Relaxed structures from a DFT study of the reaction HfCl4 → HfCl3* + Cl* (dissociative adsorption) on bare GaAs(110)

They can include metastable forms and reference structures, such as a clean host or a free molecule. Learned potentials proposed many of the starting structures, and made any amorphous part.

A slab (30 As and 30 Ga atoms), relaxed in r2SCAN+rVV10 with the first 24 atoms held:
60
Lattice="11.9803 0 0 0 11.2952 0 0 0 27.5" pbc="T T F"
As 1.997 1.584 6
As 5.99 1.583 6
As 9.984 1.584 6
As 1.997 7.231 6
As 5.99 7.231 6
As 9.984 7.231 6
Ga 0 0.397 6.671
Ga 3.993 0.396 6.671
Ga 7.987 0.396 6.671
Ga 0 6.044 6.671
Ga 3.993 6.044 6.671
Ga 7.987 6.044 6.671
Ga 1.996 2.787 8.159
Ga 5.99 2.787 8.159
Ga 9.984 2.787 8.159
As 0 4.211 8.239
As 3.993 4.21 8.239
As 7.987 4.21 8.239
Ga 1.997 8.434 8.158
Ga 5.99 8.434 8.159
Ga 9.984 8.434 8.158
As 0 9.858 8.238
As 3.993 9.858 8.238
As 7.987 9.858 8.238
As 1.997 1.432 10.231
As 5.99 1.432 10.231
As 9.984 1.431 10.231
Ga 0 5.645 10.234
Ga 3.994 5.646 10.233
Ga 7.987 5.646 10.233
As 1.997 7.08 10.231
As 5.99 7.08 10.232
As 9.984 7.08 10.231
Ga 0 11.292 10.233
Ga 3.994 11.293 10.232
Ga 7.987 11.292 10.233
As 0 4.21 12.227
As 3.993 4.211 12.227
As 7.987 4.21 12.227
As 0.001 9.858 12.227
As 3.994 9.858 12.227
As 7.987 9.858 12.227
Ga 1.997 2.787 12.302
Ga 5.989 2.787 12.303
Ga 9.984 2.787 12.302
Ga 1.998 8.435 12.302
Ga 5.991 8.435 12.304
Ga 9.984 8.435 12.302
Ga 0 0.399 13.792
Ga 3.993 0.399 13.792
Ga 7.987 0.399 13.792
Ga 3.992 6.047 13.792
Ga 7.987 6.046 13.791
Ga 11.979 6.048 13.792
As 1.997 1.586 14.462
As 5.99 1.586 14.463
As 9.984 1.587 14.462
As 1.996 7.234 14.462
As 5.99 7.233 14.462
As 9.983 7.234 14.462

A slab (30 As, 4 Cl, 30 Ga and 1 Hf atoms), relaxed in r2SCAN+rVV10 with the first 24 atoms held:
65
Lattice="11.9803 0 0 0 11.2952 0 0 0 27.5" pbc="T T F"
As 1.997 1.584 6
As 5.99 1.583 6
As 9.984 1.584 6
As 1.997 7.231 6
As 5.99 7.231 6
As 9.984 7.231 6
Ga 0 0.397 6.671
Ga 3.993 0.396 6.671
Ga 7.987 0.396 6.671
Ga 0 6.044 6.671
Ga 3.993 6.044 6.671
Ga 7.987 6.044 6.671
Ga 1.996 2.787 8.159
Ga 5.99 2.787 8.159
Ga 9.984 2.787 8.159
As 0 4.211 8.239
As 3.993 4.21 8.239
As 7.987 4.21 8.239
Ga 1.997 8.434 8.158
Ga 5.99 8.434 8.159
Ga 9.984 8.434 8.158
As 0 9.858 8.238
As 3.993 9.858 8.238
As 7.987 9.858 8.238
Ga 0 0.024 10.216
As 2.015 1.426 10.224
As 5.99 1.449 10.239
As 9.964 1.426 10.224
Ga 0 5.633 10.237
Ga 3.994 5.64 10.242
Ga 7.985 5.64 10.242
As 1.996 7.071 10.223
As 5.99 7.075 10.237
As 9.984 7.07 10.223
Ga 4.008 11.291 10.233
Ga 7.971 11.291 10.233
As -0.001 4.102 12.154
As 3.978 4.214 12.25
As 8.001 4.214 12.25
Ga 1.971 8.494 12.233
Ga 10.007 8.495 12.231
As 0 9.913 12.197
As 3.998 9.867 12.235
As 7.981 9.867 12.235
Ga 2.012 2.723 12.33
Ga 9.967 2.723 12.33
Ga 5.989 2.798 12.326
Ga 5.989 8.434 12.302
Ga 3.987 0.4 13.822
Ga 7.992 0.4 13.822
Ga 0 5.782 13.829
Ga 4.023 6.019 13.858
Ga 7.955 6.019 13.857
Ga 11.979 0.261 13.981
As 1.932 7.193 14.3
As 10.047 7.193 14.296
As 1.994 1.57 14.495
As 5.989 1.587 14.475
As 9.984 1.571 14.495
As 5.989 7.269 14.508
Cl 11.977 9.921 16
Cl 11.975 5.037 16.179
Hf 11.971 7.534 16.519
Cl 1.767 7.547 18.003
Cl 10.191 7.55 17.998

A slab (30 As, 4 Cl, 30 Ga and 1 Hf atoms), relaxed in r2SCAN+rVV10 with the first 24 atoms held:
65
Lattice="11.9803 0 0 0 11.2952 0 0 0 27.5" pbc="T T F"
As 1.997 1.584 6
As 5.99 1.583 6
As 9.984 1.584 6
As 1.997 7.231 6
As 5.99 7.231 6
As 9.984 7.231 6
Ga 0 0.397 6.671
Ga 3.993 0.396 6.671
Ga 7.987 0.396 6.671
Ga 0 6.044 6.671
Ga 3.993 6.044 6.671
Ga 7.987 6.044 6.671
Ga 1.996 2.787 8.159
Ga 5.99 2.787 8.159
Ga 9.984 2.787 8.159
As 0 4.211 8.239
As 3.993 4.21 8.239
As 7.987 4.21 8.239
Ga 1.997 8.434 8.158
Ga 5.99 8.434 8.159
Ga 9.984 8.434 8.158
As 0 9.858 8.238
As 3.993 9.858 8.238
As 7.987 9.858 8.238
Ga 3.995 0.006 10.224
Ga 11.978 0.006 10.224
As 1.996 1.439 10.237
As 5.99 1.432 10.231
As 9.984 1.433 10.231
Ga 4 5.642 10.236
Ga 7.987 5.639 10.233
Ga 11.974 5.642 10.237
As 1.997 7.068 10.223
As 5.993 7.078 10.234
As 9.98 7.078 10.235
Ga 7.988 11.289 10.241
As 0.007 4.203 12.232
As 3.986 4.203 12.232
As 7.986 4.17 12.201
Ga 1.996 8.502 12.224
As 4.006 9.883 12.208
As 7.987 9.86 12.245
As 11.967 9.882 12.208
Ga 1.996 2.759 12.339
Ga 5.981 2.761 12.321
Ga 9.991 2.761 12.321
Ga 5.987 8.438 12.302
Ga 9.987 8.437 12.303
Ga 7.986 0.403 13.822
Ga 4.07 6.023 13.805
Ga 7.987 5.988 13.756
Ga 11.905 6.022 13.806
Ga 0.008 0.317 13.91
Ga 3.984 0.316 13.911
As 1.997 7.198 14.336
As 1.996 1.582 14.483
As 5.984 1.58 14.477
As 9.988 1.58 14.477
As 6.037 7.219 14.468
As 9.937 7.219 14.469
Cl 4.041 9.786 15.925
Cl 11.93 9.786 15.924
Hf 1.995 8.886 16.738
Cl 1.993 6.83 17.806
Cl 1.995 10.202 18.653

A slab (30 As, 4 Cl, 30 Ga and 1 Hf atoms), relaxed in r2SCAN+rVV10 with the first 24 atoms held:
65
Lattice="11.9803 0 0 0 11.2952 0 0 0 27.5" pbc="T T F"
As 1.997 1.584 6
As 5.99 1.583 6
As 9.984 1.584 6
As 1.997 7.231 6
As 5.99 7.231 6
As 9.984 7.231 6
Ga 0 0.397 6.671
Ga 3.993 0.396 6.671
Ga 7.987 0.396 6.671
Ga 0 6.044 6.671
Ga 3.993 6.044 6.671
Ga 7.987 6.044 6.671
Ga 1.996 2.787 8.159
Ga 5.99 2.787 8.159
Ga 9.984 2.787 8.159
As 0 4.211 8.239
As 3.993 4.21 8.239
As 7.987 4.21 8.239
Ga 1.997 8.434 8.158
Ga 5.99 8.434 8.159
Ga 9.984 8.434 8.158
As 0 9.858 8.238
As 3.993 9.858 8.238
As 7.987 9.858 8.238
Ga 7.987 0.009 10.217
As 1.997 1.434 10.235
As 5.99 1.431 10.227
As 9.984 1.431 10.227
Ga 3.999 5.638 10.238
Ga 7.987 5.641 10.237
Ga 11.974 5.639 10.238
As 1.997 7.069 10.243
As 5.991 7.077 10.225
As 9.983 7.077 10.225
Ga 0.003 11.293 10.234
Ga 3.99 11.293 10.234
As 4.002 4.193 12.209
As 7.987 4.219 12.242
As 11.972 4.193 12.209
As 4.007 9.865 12.24
As 7.987 9.876 12.198
As 11.967 9.865 12.24
Ga 1.997 2.78 12.316
Ga 5.996 2.779 12.302
Ga 9.977 2.779 12.302
Ga 6.007 8.441 12.283
Ga 9.966 8.441 12.283
Ga 1.996 8.481 12.272
Ga 3.999 0.408 13.808
Ga 7.987 0.394 13.784
Ga 11.975 0.408 13.808
Ga 7.987 6.072 13.801
Ga 4.086 5.912 13.898
Ga 11.889 5.912 13.898
As 1.997 7.13 14.368
As 6.004 7.286 14.437
As 9.97 7.285 14.437
As 1.997 1.584 14.481
As 6.001 1.588 14.469
As 9.973 1.587 14.469
Cl 4.076 4.671 16.084
Cl 11.894 4.667 16.081
Hf 1.992 5.66 16.801
Cl 1.982 7.649 17.974
Cl 1.995 4.281 18.673

A slab (30 As, 4 Cl, 30 Ga and 1 Hf atoms), relaxed in r2SCAN+rVV10 with the first 24 atoms held:
65
Lattice="11.9803 0 0 0 11.2952 0 0 0 27.5" pbc="T T F"
As 1.997 1.584 6
As 5.99 1.583 6.001
As 9.984 1.584 6
As 1.997 7.231 6
As 5.99 7.231 6
As 9.984 7.231 6
Ga 0 0.397 6.671
Ga 3.993 0.396 6.671
Ga 7.987 0.396 6.671
Ga 0 6.044 6.671
Ga 3.993 6.044 6.671
Ga 7.987 6.044 6.671
Ga 1.996 2.787 8.159
Ga 5.99 2.787 8.159
Ga 9.984 2.787 8.159
As 0 4.211 8.239
As 3.993 4.21 8.238
As 7.987 4.21 8.238
Ga 1.997 8.434 8.158
Ga 5.99 8.434 8.159
Ga 9.984 8.434 8.158
As 0 9.858 8.238
As 3.994 9.858 8.238
As 7.987 9.858 8.238
Ga 3.994 0.025 10.215
As 1.978 1.426 10.224
As 6.009 1.427 10.225
As 9.984 1.449 10.24
Ga 3.993 5.633 10.236
Ga 7.988 5.64 10.242
Ga 11.979 5.641 10.243
As 1.997 7.071 10.223
As 5.99 7.07 10.223
As 9.983 7.075 10.237
Ga 8.002 11.291 10.233
Ga 11.965 11.291 10.233
As 3.994 4.101 12.153
As 0.014 4.215 12.25
As 7.973 4.215 12.25
Ga 2.022 8.495 12.231
Ga 5.966 8.494 12.232
As 3.994 9.914 12.196
As 7.992 9.867 12.235
As 11.975 9.868 12.235
Ga 1.981 2.723 12.33
Ga 6.007 2.723 12.33
Ga 9.984 2.798 12.325
Ga 9.984 8.435 12.302
Ga 0.006 0.401 13.822
Ga 7.981 0.401 13.822
Ga 3.994 5.781 13.828
Ga 8.017 6.02 13.857
Ga 11.949 6.02 13.857
Ga 3.994 0.262 13.98
As 2.062 7.192 14.296
As 5.926 7.193 14.298
As 1.999 1.571 14.495
As 5.989 1.571 14.496
As 9.984 1.588 14.475
As 9.984 7.27 14.508
Cl 3.992 9.921 15.999
Cl 3.991 5.037 16.18
Hf 3.989 7.535 16.52
Cl 2.212 7.549 18.002
Cl 5.764 7.55 18.005

A slab (30 As, 4 Cl, 30 Ga and 1 Hf atoms), relaxed in r2SCAN+rVV10 with the first 24 atoms held:
65
Lattice="11.9803 0 0 0 11.2952 0 0 0 27.5" pbc="T T F"
As 1.997 1.584 6
As 5.99 1.583 6
As 9.984 1.584 6
As 1.997 7.231 6
As 5.99 7.231 6
As 9.984 7.231 6
Ga 0 0.397 6.671
Ga 3.993 0.396 6.671
Ga 7.987 0.396 6.671
Ga 0 6.044 6.671
Ga 3.993 6.044 6.671
Ga 7.987 6.044 6.671
Ga 1.996 2.787 8.159
Ga 5.99 2.787 8.159
Ga 9.984 2.787 8.159
As 0 4.211 8.239
As 3.993 4.21 8.239
As 7.987 4.21 8.239
Ga 1.997 8.434 8.158
Ga 5.99 8.434 8.159
Ga 9.984 8.434 8.158
As 0 9.858 8.238
As 3.993 9.858 8.238
As 7.987 9.858 8.238
Ga 3.998 0.005 10.231
Ga 11.976 0.013 10.223
As 1.999 1.44 10.24
As 5.996 1.431 10.232
As 9.975 1.433 10.227
Ga 4.014 5.631 10.25
Ga 7.978 5.635 10.24
Ga 11.97 5.646 10.23
As 2.003 7.056 10.21
As 5.991 7.078 10.228
As 9.976 7.072 10.232
Ga 7.987 11.284 10.236
As 0.004 4.173 12.202
As 4.008 4.231 12.239
As 7.974 4.199 12.234
Ga 2.002 8.528 12.17
As 7.976 9.845 12.227
As 4.022 9.878 12.232
As 11.959 9.877 12.211
Ga 2.042 2.779 12.333
Ga 5.971 2.767 12.317
Ga 9.965 2.768 12.308
Ga 5.988 8.397 12.316
Ga 9.979 8.437 12.291
Ga 0.008 0.371 13.844
Ga 7.98 0.384 13.795
Ga 7.95 6.026 13.807
Ga 11.812 5.966 13.772
Ga 3.989 0.381 13.864
Ga 4.189 5.681 14.192
As 2.01 7.03 14.157
As 1.99 1.597 14.479
As 6.001 1.578 14.483
As 9.976 1.576 14.459
As 9.936 7.239 14.481
As 6.012 7.259 14.482
Cl 3.94 4.506 16.025
Cl 0.021 9.947 16.166
Hf 1.879 8.543 16.255
Cl 3.812 9.825 16.264
Cl 1.737 7.169 18.074

A slab (30 As, 4 Cl, 30 Ga and 1 Hf atoms), relaxed in r2SCAN+rVV10 with the first 24 atoms held:
65
Lattice="11.9803 0 0 0 11.2952 0 0 0 27.5" pbc="T T F"
As 1.997 1.584 6
As 5.99 1.583 6.001
As 9.984 1.584 6
As 1.997 7.231 6
As 5.99 7.231 6
As 9.984 7.231 6
Ga 0 0.397 6.671
Ga 3.993 0.396 6.671
Ga 7.987 0.396 6.671
Ga 0 6.044 6.671
Ga 3.993 6.044 6.671
Ga 7.987 6.044 6.671
Ga 1.996 2.787 8.159
Ga 5.99 2.787 8.159
Ga 9.984 2.787 8.159
As 0 4.211 8.239
As 3.993 4.21 8.238
As 7.987 4.21 8.238
Ga 1.997 8.434 8.158
Ga 5.99 8.434 8.159
Ga 9.984 8.434 8.158
As 0 9.858 8.238
As 3.994 9.858 8.238
As 7.987 9.858 8.238
Ga 0.003 0.03 10.208
As 2.02 1.428 10.23
As 5.989 1.445 10.24
As 9.963 1.427 10.22
Ga 7.973 5.642 10.241
Ga 0.004 5.651 10.219
As 2.007 7.067 10.226
As 5.983 7.075 10.232
As 9.978 7.066 10.229
Ga 4.009 11.282 10.24
Ga 7.97 11.29 10.231
Ga 4.002 5.624 10.259
As 0.018 4.076 12.1
As 7.986 4.209 12.243
Ga 1.979 8.509 12.219
Ga 9.994 8.518 12.218
As 7.962 9.861 12.227
As 11.978 9.911 12.183
Ga 2.071 2.73 12.34
Ga 9.955 2.73 12.319
Ga 5.959 2.794 12.327
As 3.992 4.254 12.27
Ga 5.988 8.394 12.318
As 4.01 9.861 12.254
Ga 3.988 0.41 13.836
Ga 7.978 0.402 13.8
Ga 11.961 5.686 13.804
Ga 11.976 0.296 13.928
Ga 7.876 5.985 13.873
As 2.008 7.104 14.238
Ga 4.127 5.702 14.253
As 10.011 7.146 14.276
As 1.984 1.572 14.503
As 5.995 1.59 14.483
As 9.975 1.576 14.472
As 5.984 7.287 14.517
Cl 11.877 9.917 15.933
Cl 3.943 4.47 16.042
Hf 0.127 7.516 16.006
Cl 11.869 4.996 16.126
Cl 0.66 7.506 18.254
